Relaxed surfaces of Mn3BO5 (Pbam)

Miller indices refer to the conventional cell with roughly a = 9.3 Å, b = 12.4 Å, c = 3.0 Å. A slab's termination, or an adsorbate's site, needn't be the most stable one. Unless it was free, the lattice is the bulk crystal's, which may come from another functional.

A (201) slab (16 B, 48 Mn and 80 O atoms, net moment 4 μB), relaxed in r2SCAN+U with the first 37 atoms held:
144
Lattice="11.2642 0 0 0 12.916 0 0 0 24.4934" pbc="T T F"
O 3.584 4.545 6.388
Mn 2.527 6.196 6.397
O 0.728 5.415 6.608
O 6.46 8.445 6.648
O 9.341 7.132 6.703
O 3.458 10.057 6.688
O 0.74 11.047 6.668
O 3.807 12.438 6.662
O 6.303 1.024 6.823
O 8.971 1.846 6.752
O 9.118 9.555 6.785
B 9.844 8.374 6.938
B 4.256 11.171 6.918
B 4.814 4.59 7.011
Mn 10.011 4.942 6.961
Mn 7.348 6.599 7.022
Mn 4.484 1.404 7.095
Mn 7.348 2.707 7.146
Mn 1.712 3.565 7.126
Mn 1.595 9.522 7.141
Mn 1.687 12.799 7.103
B 10.243 1.795 7.245
Mn 4.545 8.286 7.199
Mn 7.255 9.978 7.238
Mn 10.057 11.467 7.247
O 5.411 3.34 7.287
O 2.648 1.773 7.392
O 8.063 4.459 7.387
O 5.374 5.793 7.372
O 10.864 0.564 7.475
O 10.944 2.968 7.531
O 11.154 8.488 7.468
O 5.503 10.944 7.522
O 2.461 7.748 7.616
O 7.978 11.709 7.924
Mn 0.563 6.532 8.357
Mn 6.455 12.888 8.438
O 1.843 4.587 9.02
O 4.826 0.953 9.081
O 7.421 1.882 9.149
O 10.203 5.42 9.113
O 7.695 6.888 9.17
O 4.579 8.263 9.244
O 1.936 9.98 9.224
O 1.996 12.375 9.212
O 7.522 9.287 9.276
O 10.188 11.128 9.34
Mn 8.366 4.947 9.533
Mn 2.704 1.507 9.572
Mn 5.568 6.448 9.613
B 8.206 8.128 9.573
B 2.547 11.167 9.593
Mn 0.034 3.562 9.666
Mn 11.179 9.406 9.717
Mn 11.177 0.027 9.767
Mn 5.661 2.847 9.809
B 3.014 4.616 9.752
Mn 2.77 7.953 9.752
Mn 5.5 9.999 9.757
Mn 8.385 11.41 9.828
B 8.595 1.884 9.864
O 9.169 3.135 10.139
O 3.62 3.408 10.1
O 3.571 5.817 10.113
O 0.895 7.509 10.143
O 6.517 11.9 10.138
O 9.165 0.717 10.284
O 6.575 4.631 10.251
O 9.389 8.2 10.272
O 3.71 11.124 10.336
O 0.816 1.828 10.376
Mn 10.427 6.447 11.005
Mn 4.696 12.905 10.999
O 3.043 8.286 11.629
O 5.733 1.742 11.733
O 0.149 4.666 11.669
O 5.958 7.176 11.72
O 8.546 11.088 11.755
O 2.962 1.052 11.862
O 8.607 5.441 11.867
O 5.956 9.593 11.864
O 0.24 9.868 11.907
O 0.288 12.276 11.895
B 6.528 8.342 12.141
Mn 9.623 3.541 12.246
Mn 6.738 4.952 12.176
Mn 3.946 6.484 12.238
Mn 9.463 9.305 12.197
Mn 1.088 1.496 12.253
Mn 3.943 2.948 12.288
Mn 3.827 10.018 12.339
B 0.846 11.076 12.254
B 6.916 1.67 12.431
B 1.311 4.71 12.412
Mn 1.155 7.965 12.433
Mn 9.555 12.906 12.392
Mn 6.758 11.406 12.47
O 7.602 2.827 12.727
O 4.935 4.669 12.665
O 7.427 0.429 12.833
O 10.544 1.806 12.761
O 1.922 3.523 12.782
O 1.863 5.918 12.793
O 10.297 7.411 12.924
O 7.703 8.339 12.856
O 4.922 11.876 12.888
O 2.018 11.047 12.985
Mn 3.296 0.072 13.647
Mn 8.669 6.429 13.568
O 7.145 5.251 14.08
O 1.394 1.293 14.392
O 3.968 2.028 14.538
O 9.619 4.487 14.486
O 4.262 7.022 14.53
O 4.182 9.425 14.469
O 1.211 8.231 14.613
O 7.057 10.916 14.613
O 9.744 12.25 14.63
O 9.711 9.798 14.715
Mn 10.579 1.829 14.808
Mn 7.868 3.52 14.766
Mn 5.067 5.01 14.758
B 4.882 8.253 14.76
Mn 2.264 3.064 14.866
Mn 2.173 6.341 14.902
Mn 10.64 7.862 14.91
Mn 7.775 9.165 14.858
Mn 2.149 10.022 14.88
Mn 7.776 0.14 14.982
B 10.308 11.048 14.991
Mn 5.111 11.401 15.041
B 5.279 1.915 15.065
B 10.866 4.715 15.088
O 6.005 3.096 15.219
O 8.82 7.482 15.183
O 5.783 0.672 15.296
O 0.401 3.602 15.32
O 3.12 4.59 15.338
O 0.051 5.982 15.344
O 6.152 8.305 15.258
O 8.662 1.986 15.356
O 3.133 11.865 15.404
O 0.273 11.006 15.611
Mn 1.337 12.653 15.607

A (201) slab with CO added as an adsorbate (16 B, 1 C, 48 Mn and 81 O atoms, net moment 4 μB), relaxed in r2SCAN+U with the first 37 atoms held:
146
Lattice="11.2642 0 0 0 12.916 0 0 0 24.4934" pbc="T T F"
O 3.584 4.545 6.388
Mn 2.527 6.196 6.397
O 0.728 5.415 6.608
O 6.46 8.445 6.648
O 9.341 7.132 6.703
O 3.458 10.057 6.688
O 0.74 11.047 6.668
O 3.807 12.438 6.662
O 6.303 1.024 6.823
O 8.971 1.846 6.752
O 9.118 9.555 6.785
B 9.844 8.374 6.938
B 4.256 11.171 6.918
B 4.814 4.59 7.011
Mn 10.011 4.942 6.961
Mn 7.348 6.599 7.022
Mn 4.484 1.404 7.095
Mn 7.348 2.707 7.146
Mn 1.712 3.565 7.126
Mn 1.595 9.522 7.141
Mn 1.687 12.799 7.103
B 10.243 1.795 7.245
Mn 4.545 8.286 7.199
Mn 7.255 9.978 7.238
Mn 10.057 11.467 7.247
O 5.411 3.34 7.287
O 2.648 1.773 7.392
O 8.063 4.459 7.387
O 5.374 5.793 7.372
O 10.864 0.564 7.475
O 10.944 2.968 7.531
O 11.154 8.488 7.468
O 5.503 10.944 7.522
O 2.461 7.748 7.616
O 7.978 11.709 7.924
Mn 0.563 6.532 8.357
Mn 6.455 12.888 8.438
O 1.842 4.588 9.02
O 4.826 0.954 9.08
O 7.42 1.886 9.148
O 10.202 5.422 9.115
O 7.697 6.887 9.171
O 4.581 8.262 9.244
O 1.937 9.98 9.224
O 1.996 12.374 9.211
O 7.524 9.285 9.278
O 10.187 11.125 9.339
Mn 8.366 4.948 9.535
Mn 2.704 1.505 9.573
Mn 5.569 6.447 9.615
B 8.208 8.127 9.575
B 2.55 11.167 9.591
Mn 0.032 3.565 9.667
Mn 11.181 9.405 9.716
Mn 11.176 0.025 9.76
Mn 5.66 2.85 9.806
B 3.014 4.616 9.751
Mn 2.772 7.951 9.751
Mn 5.501 9.999 9.758
Mn 8.383 11.406 9.827
B 8.595 1.889 9.863
O 9.167 3.14 10.142
O 3.619 3.408 10.099
O 3.573 5.816 10.111
O 0.896 7.508 10.144
O 6.516 11.9 10.137
O 9.166 0.722 10.279
O 6.577 4.634 10.253
O 9.39 8.198 10.276
O 3.715 11.125 10.329
O 0.812 1.827 10.372
Mn 10.424 6.449 11.007
Mn 4.696 12.907 11.003
O 3.047 8.282 11.628
O 5.73 1.748 11.726
O 0.149 4.672 11.668
O 5.963 7.174 11.726
O 2.958 1.046 11.849
O 8.546 11.091 11.751
O 8.607 5.449 11.873
O 5.95 9.591 11.868
O 0.242 9.864 11.908
O 0.283 12.271 11.882
B 6.53 8.343 12.144
Mn 1.082 1.49 12.242
Mn 6.74 4.952 12.181
Mn 3.951 6.483 12.237
Mn 9.465 9.312 12.196
B 0.848 11.076 12.241
Mn 3.946 2.941 12.29
Mn 9.625 3.546 12.258
Mn 3.834 10.011 12.339
B 6.912 1.678 12.427
B 1.314 4.71 12.407
Mn 1.161 7.962 12.431
Mn 9.546 12.907 12.375
Mn 6.748 11.41 12.475
O 7.596 2.836 12.723
O 4.936 4.668 12.665
O 7.42 0.44 12.833
O 10.538 1.803 12.761
O 1.922 3.519 12.772
O 1.87 5.915 12.787
O 10.303 7.415 12.928
O 7.708 8.346 12.855
O 4.898 11.888 12.898
O 2.034 11.05 12.952
Mn 3.208 0.035 13.626
Mn 8.668 6.434 13.574
O 7.146 5.25 14.087
O 1.402 1.228 14.345
O 3.964 2.008 14.53
O 9.618 4.482 14.476
O 4.262 7.029 14.542
O 4.171 9.439 14.486
O 1.219 8.23 14.613
O 7.056 10.93 14.61
O 9.737 12.293 14.616
O 9.73 9.839 14.727
Mn 10.594 1.728 14.792
Mn 2.26 3.036 14.841
Mn 7.877 3.514 14.763
Mn 5.064 5.002 14.756
B 4.88 8.266 14.767
Mn 2.179 6.332 14.898
Mn 10.651 7.862 14.899
Mn 7.785 9.187 14.856
Mn 2.122 10.054 14.861
Mn 7.766 0.148 14.979
B 10.332 11.099 14.961
Mn 5.103 11.428 15.035
B 5.272 1.902 15.063
B 10.873 4.682 15.074
O 6.004 3.083 15.206
O 8.829 7.501 15.18
O 6.157 8.32 15.247
O 5.779 0.664 15.319
O 8.684 1.982 15.349
O 0.392 3.552 15.298
O 3.112 4.565 15.324
O 0.07 5.946 15.33
O 3.116 11.888 15.417
O 0.323 11.093 15.524
Mn 1.412 12.742 15.833
C 0.774 0.921 17.554
O 0.384 1.484 18.452

A (201) slab with H2O added as an adsorbate (16 B, 2 H, 48 Mn and 81 O atoms, net moment 4 μB), relaxed in r2SCAN+U with the first 37 atoms held:
147
Lattice="11.2642 0 0 0 12.916 0 0 0 24.4934" pbc="T T F"
O 3.584 4.545 6.388
Mn 2.527 6.196 6.397
O 0.728 5.415 6.608
O 6.46 8.445 6.648
O 9.341 7.132 6.703
O 3.458 10.057 6.688
O 0.74 11.047 6.668
O 3.807 12.438 6.662
O 6.303 1.024 6.823
O 8.971 1.846 6.752
O 9.118 9.555 6.785
B 9.844 8.374 6.938
B 4.256 11.171 6.918
B 4.814 4.59 7.011
Mn 10.011 4.942 6.961
Mn 7.348 6.599 7.022
Mn 4.484 1.404 7.095
Mn 7.348 2.707 7.146
Mn 1.712 3.565 7.126
Mn 1.595 9.522 7.141
Mn 1.687 12.799 7.103
B 10.243 1.795 7.245
Mn 4.545 8.286 7.199
Mn 7.255 9.978 7.238
Mn 10.057 11.467 7.247
O 5.411 3.34 7.287
O 2.648 1.773 7.392
O 8.063 4.459 7.387
O 5.374 5.793 7.372
O 10.864 0.564 7.475
O 10.944 2.968 7.531
O 11.154 8.488 7.468
O 5.503 10.944 7.522
O 2.461 7.748 7.616
O 7.978 11.709 7.924
Mn 0.563 6.532 8.357
Mn 6.455 12.888 8.438
O 1.845 4.574 9.024
O 4.822 0.961 9.096
O 7.418 1.902 9.144
O 10.2 5.428 9.12
O 7.693 6.882 9.172
O 4.579 8.26 9.248
O 1.948 9.985 9.227
O 2.008 12.379 9.211
O 7.52 9.279 9.286
O 10.199 11.129 9.314
Mn 8.361 4.955 9.533
Mn 2.728 1.493 9.557
Mn 5.562 6.443 9.612
B 8.202 8.121 9.58
B 2.56 11.172 9.6
Mn 11.184 0.023 9.745
Mn 0.032 3.564 9.668
Mn 11.179 9.412 9.715
Mn 5.665 2.854 9.818
B 3.011 4.604 9.764
Mn 2.769 7.961 9.754
Mn 5.503 9.995 9.791
Mn 8.394 11.396 9.823
B 8.597 1.911 9.85
O 9.162 3.162 10.144
O 3.613 3.396 10.126
O 3.568 5.806 10.119
O 0.893 7.511 10.145
O 6.518 11.901 10.129
O 9.183 0.748 10.249
O 6.577 4.639 10.259
O 9.386 8.189 10.282
O 0.843 1.826 10.368
O 3.716 11.134 10.351
Mn 10.416 6.462 11.008
Mn 4.759 12.898 11.031
O 3.038 8.294 11.634
O 5.749 1.779 11.747
O 0.142 4.691 11.668
O 5.963 7.13 11.741
O 8.631 11.123 11.694
O 2.965 1.012 11.923
O 8.602 5.479 11.888
O 5.854 9.54 11.895
O 0.224 9.861 11.887
O 0.264 12.276 11.863
Mn 1.072 1.491 12.228
Mn 6.734 4.979 12.191
Mn 3.938 6.49 12.226
B 6.481 8.325 12.161
Mn 9.433 9.322 12.186
B 0.808 11.077 12.235
Mn 9.507 0.015 12.303
Mn 3.964 2.949 12.3
Mn 9.616 3.576 12.264
B 1.308 4.733 12.406
Mn 1.152 7.983 12.427
Mn 3.798 10.037 12.364
B 6.932 1.733 12.463
Mn 6.763 11.37 12.564
O 10.527 1.811 12.727
O 7.593 2.912 12.744
O 4.931 4.684 12.684
O 1.914 3.541 12.773
O 1.863 5.937 12.787
O 7.453 0.523 12.887
O 10.294 7.422 12.95
O 7.672 8.364 12.864
O 1.97 11.05 12.983
O 4.693 11.976 12.979
Mn 3.135 0.058 13.621
Mn 8.645 6.467 13.582
O 7.146 5.282 14.111
O 1.491 1.194 14.243
O 3.983 2.03 14.516
O 9.639 4.443 14.493
O 4.235 7.059 14.575
O 1.208 8.231 14.617
O 4.134 9.476 14.569
Mn 10.484 1.679 14.733
O 7.029 10.958 14.679
O 9.769 12.351 14.733
Mn 2.282 3.033 14.798
Mn 7.859 3.543 14.793
Mn 5.061 5.044 14.765
B 4.85 8.299 14.812
O 9.694 9.888 14.769
Mn 2.174 6.344 14.896
Mn 10.641 7.867 14.895
Mn 7.764 9.211 14.884
Mn 2.085 10.074 14.875
Mn 7.744 0.168 15.005
B 10.32 11.12 15.045
Mn 5.08 11.494 15.043
B 5.274 1.934 15.088
B 10.875 4.637 15.114
O 5.99 3.124 15.234
O 8.817 7.52 15.188
O 3.105 4.563 15.31
O 6.138 8.338 15.265
O 3.09 12.009 15.329
O 5.771 0.703 15.38
O 8.631 2.015 15.424
O 0.379 3.471 15.388
O 0.093 5.886 15.353
O 0.304 11.069 15.633
Mn 1.325 12.784 15.846
H 0.46 2.388 16.723
O 0.528 1.471 17.119
H 11.057 1.37 17.735

A (201) slab with H2O added as an adsorbate (16 B, 2 H, 48 Mn and 81 O atoms, net moment 4 μB), relaxed in r2SCAN+U with the first 37 atoms held:
147
Lattice="11.2642 0 0 0 12.916 0 0 0 24.4934" pbc="T T F"
O 3.584 4.545 6.388
Mn 2.527 6.196 6.397
O 0.728 5.415 6.608
O 6.46 8.445 6.648
O 9.341 7.132 6.703
O 3.458 10.057 6.688
O 0.74 11.047 6.668
O 3.807 12.438 6.662
O 6.303 1.024 6.823
O 8.971 1.846 6.752
O 9.118 9.555 6.785
B 9.844 8.374 6.938
B 4.256 11.171 6.918
B 4.814 4.59 7.011
Mn 10.011 4.942 6.961
Mn 7.348 6.599 7.022
Mn 4.484 1.404 7.095
Mn 7.348 2.707 7.146
Mn 1.712 3.565 7.126
Mn 1.595 9.522 7.141
Mn 1.687 12.799 7.103
B 10.243 1.795 7.245
Mn 4.545 8.286 7.199
Mn 7.255 9.978 7.238
Mn 10.057 11.467 7.247
O 5.411 3.34 7.287
O 2.648 1.773 7.392
O 8.063 4.459 7.387
O 5.374 5.793 7.372
O 10.864 0.564 7.475
O 10.944 2.968 7.531
O 11.154 8.488 7.468
O 5.503 10.944 7.522
O 2.461 7.748 7.616
O 7.978 11.709 7.924
Mn 0.563 6.532 8.357
Mn 6.455 12.888 8.438
O 1.843 4.575 9.026
O 4.824 0.964 9.095
O 7.425 1.903 9.144
O 10.203 5.422 9.119
O 7.693 6.879 9.17
O 4.579 8.257 9.248
O 1.949 9.987 9.227
O 2.005 12.382 9.213
O 7.517 9.277 9.282
O 10.201 11.132 9.313
Mn 8.365 4.953 9.536
Mn 2.717 1.494 9.568
Mn 5.564 6.442 9.612
B 8.202 8.12 9.573
B 2.56 11.175 9.598
Mn 0.032 3.562 9.67
Mn 11.18 9.413 9.709
Mn 11.183 0.026 9.753
Mn 5.666 2.855 9.808
B 3.008 4.606 9.765
Mn 2.768 7.961 9.754
Mn 5.503 9.995 9.785
Mn 8.395 11.397 9.822
B 8.598 1.911 9.857
O 3.61 3.397 10.127
O 3.567 5.805 10.122
O 0.894 7.511 10.143
O 6.519 11.902 10.127
O 9.164 3.161 10.158
O 9.184 0.75 10.263
O 6.58 4.639 10.258
O 9.387 8.188 10.269
O 3.72 11.138 10.343
O 0.83 1.83 10.393
Mn 10.421 6.455 11.01
Mn 4.763 12.901 11.029
O 3.036 8.291 11.634
O 5.756 1.789 11.739
O 0.142 4.681 11.686
O 5.967 7.126 11.739
O 8.63 11.117 11.69
O 2.973 1.024 11.915
O 8.617 5.458 11.9
O 5.852 9.536 11.888
O 0.222 9.868 11.885
O 0.261 12.282 11.865
Mn 6.742 4.975 12.19
Mn 3.939 6.491 12.222
B 6.48 8.324 12.157
Mn 9.428 9.313 12.161
B 0.811 11.083 12.227
Mn 9.506 0.013 12.31
Mn 1.075 1.495 12.258
Mn 3.973 2.954 12.285
Mn 9.631 3.537 12.279
B 1.302 4.742 12.426
Mn 1.144 7.996 12.425
Mn 3.8 10.038 12.354
B 6.934 1.734 12.461
Mn 6.764 11.363 12.56
O 7.598 2.913 12.749
O 4.935 4.689 12.683
O 10.539 1.801 12.822
O 1.915 3.557 12.807
O 1.848 5.949 12.804
O 7.444 0.522 12.886
O 10.288 7.432 12.943
O 7.668 8.366 12.864
O 1.985 11.056 12.956
O 4.697 11.979 12.977
Mn 3.14 0.061 13.611
Mn 8.649 6.476 13.576
O 7.152 5.283 14.11
O 1.553 1.206 14.223
O 4.021 2.033 14.507
O 9.639 4.494 14.561
O 4.237 7.069 14.569
O 1.201 8.271 14.609
O 4.136 9.482 14.563
O 7.023 10.945 14.676
O 9.696 12.291 14.676
Mn 10.449 1.425 14.824
Mn 2.354 3.031 14.776
Mn 7.859 3.536 14.792
Mn 5.088 5.061 14.76
B 4.851 8.308 14.81
O 9.716 9.855 14.794
Mn 2.197 6.387 14.89
Mn 10.63 7.93 14.901
Mn 7.762 9.204 14.888
Mn 2.082 10.109 14.862
Mn 7.704 0.151 15.004
B 10.326 11.109 15.021
Mn 5.077 11.481 15.042
B 5.296 1.938 15.104
B 10.825 4.789 15.161
O 8.817 7.527 15.19
O 6.005 3.129 15.252
O 3.138 4.579 15.286
O 6.135 8.338 15.272
O 3.099 12.009 15.326
O 5.77 0.703 15.412
O 8.598 2.001 15.397
O 0.063 6.015 15.38
O 0.454 3.661 15.48
O 0.318 11.126 15.564
Mn 1.405 12.831 15.946
H 0.228 3.058 16.228
O 0.219 1.364 16.722
H 10.915 1.18 17.474

A (201) slab (16 B, 48 Mn and 80 O atoms, net moment 4 μB), relaxed in r2SCAN+U with the first 37 atoms held:
144
Lattice="11.2642 0 0 0 12.916 0 0 0 24.4934" pbc="T T F"
O 3.584 4.545 6.388
Mn 2.527 6.196 6.397
O 0.728 5.415 6.608
O 6.46 8.445 6.648
O 9.341 7.132 6.703
O 3.458 10.057 6.688
O 0.74 11.047 6.668
O 3.807 12.438 6.662
O 6.303 1.024 6.823
O 8.971 1.846 6.752
O 9.118 9.555 6.785
B 9.844 8.374 6.938
B 4.256 11.171 6.918
B 4.814 4.59 7.011
Mn 10.011 4.942 6.961
Mn 7.348 6.599 7.022
Mn 4.484 1.404 7.095
Mn 7.348 2.707 7.146
Mn 1.712 3.565 7.126
Mn 1.595 9.522 7.141
Mn 1.687 12.799 7.103
B 10.243 1.795 7.245
Mn 4.545 8.286 7.199
Mn 7.255 9.978 7.238
Mn 10.057 11.467 7.247
O 5.411 3.34 7.287
O 2.648 1.773 7.392
O 8.063 4.459 7.387
O 5.374 5.793 7.372
O 10.864 0.564 7.475
O 10.944 2.968 7.531
O 11.154 8.488 7.468
O 5.503 10.944 7.522
O 2.461 7.748 7.616
O 7.978 11.709 7.924
Mn 0.563 6.532 8.357
Mn 6.455 12.888 8.438
O 1.843 4.573 9.024
O 4.821 0.961 9.094
O 7.42 1.894 9.146
O 10.2 5.424 9.117
O 7.69 6.884 9.169
O 4.576 8.262 9.249
O 1.947 9.986 9.226
O 2.006 12.381 9.213
O 7.517 9.281 9.285
O 10.2 11.132 9.315
Mn 8.36 4.955 9.531
Mn 2.724 1.496 9.557
Mn 5.56 6.444 9.61
B 8.201 8.123 9.575
B 2.556 11.173 9.602
Mn 0.031 3.564 9.665
Mn 11.178 9.412 9.714
Mn 11.181 0.024 9.753
Mn 5.665 2.85 9.817
B 3.01 4.605 9.762
Mn 2.767 7.962 9.756
Mn 5.503 9.995 9.788
Mn 8.396 11.402 9.827
B 8.598 1.905 9.854
O 9.164 3.157 10.14
O 3.614 3.396 10.119
O 3.565 5.807 10.118
O 0.894 7.511 10.144
O 6.517 11.902 10.129
O 9.183 0.745 10.263
O 6.573 4.637 10.25
O 9.387 8.19 10.271
O 0.84 1.828 10.373
O 3.71 11.134 10.358
Mn 10.418 6.454 11.004
Mn 4.761 12.898 11.023
O 3.03 8.297 11.639
O 5.747 1.772 11.75
O 0.144 4.676 11.669
O 5.956 7.132 11.734
O 8.634 11.122 11.699
O 2.967 1.016 11.927
O 8.598 5.471 11.872
O 5.852 9.543 11.892
O 0.228 9.866 11.886
O 0.27 12.283 11.875
Mn 1.071 1.502 12.237
Mn 6.729 4.976 12.182
Mn 3.932 6.491 12.229
B 6.477 8.325 12.156
Mn 9.431 9.315 12.178
B 0.806 11.079 12.247
Mn 9.517 0.014 12.338
Mn 3.964 2.954 12.296
Mn 9.614 3.568 12.253
B 1.312 4.719 12.404
Mn 1.141 7.973 12.425
Mn 3.792 10.043 12.358
B 6.933 1.726 12.461
Mn 6.768 11.367 12.561
O 7.593 2.908 12.733
O 4.928 4.686 12.681
O 10.533 1.815 12.756
O 1.929 3.53 12.763
O 1.858 5.925 12.791
O 7.456 0.516 12.886
O 10.284 7.42 12.936
O 7.665 8.361 12.859
O 1.954 11.054 13.018
O 4.716 11.969 12.973
Mn 3.193 0.086 13.627
Mn 8.646 6.458 13.567
O 7.139 5.282 14.098
O 1.48 1.23 14.282
O 3.981 2.031 14.527
O 9.623 4.472 14.478
O 4.23 7.058 14.562
O 1.196 8.225 14.611
O 4.145 9.473 14.566
O 7.041 10.943 14.677
O 9.792 12.289 14.728
Mn 10.534 1.831 14.784
Mn 2.282 3.06 14.833
Mn 7.858 3.551 14.781
Mn 5.065 5.044 14.763
B 4.851 8.289 14.807
O 9.687 9.828 14.751
Mn 2.167 6.345 14.9
Mn 10.628 7.854 14.903
Mn 7.757 9.185 14.88
Mn 2.118 10.021 14.882
Mn 7.778 0.168 15.002
Mn 5.095 11.487 15.049
B 5.282 1.929 15.081
B 10.875 4.684 15.076
B 10.304 11.05 15.055
O 5.997 3.119 15.225
O 8.807 7.494 15.185
O 0.403 3.55 15.288
O 3.117 4.585 15.326
O 0.065 5.942 15.344
O 6.135 8.322 15.268
O 3.084 12.001 15.312
O 5.785 0.696 15.358
O 8.646 2.018 15.384
Mn 1.225 12.661 15.573
O 0.276 10.968 15.681
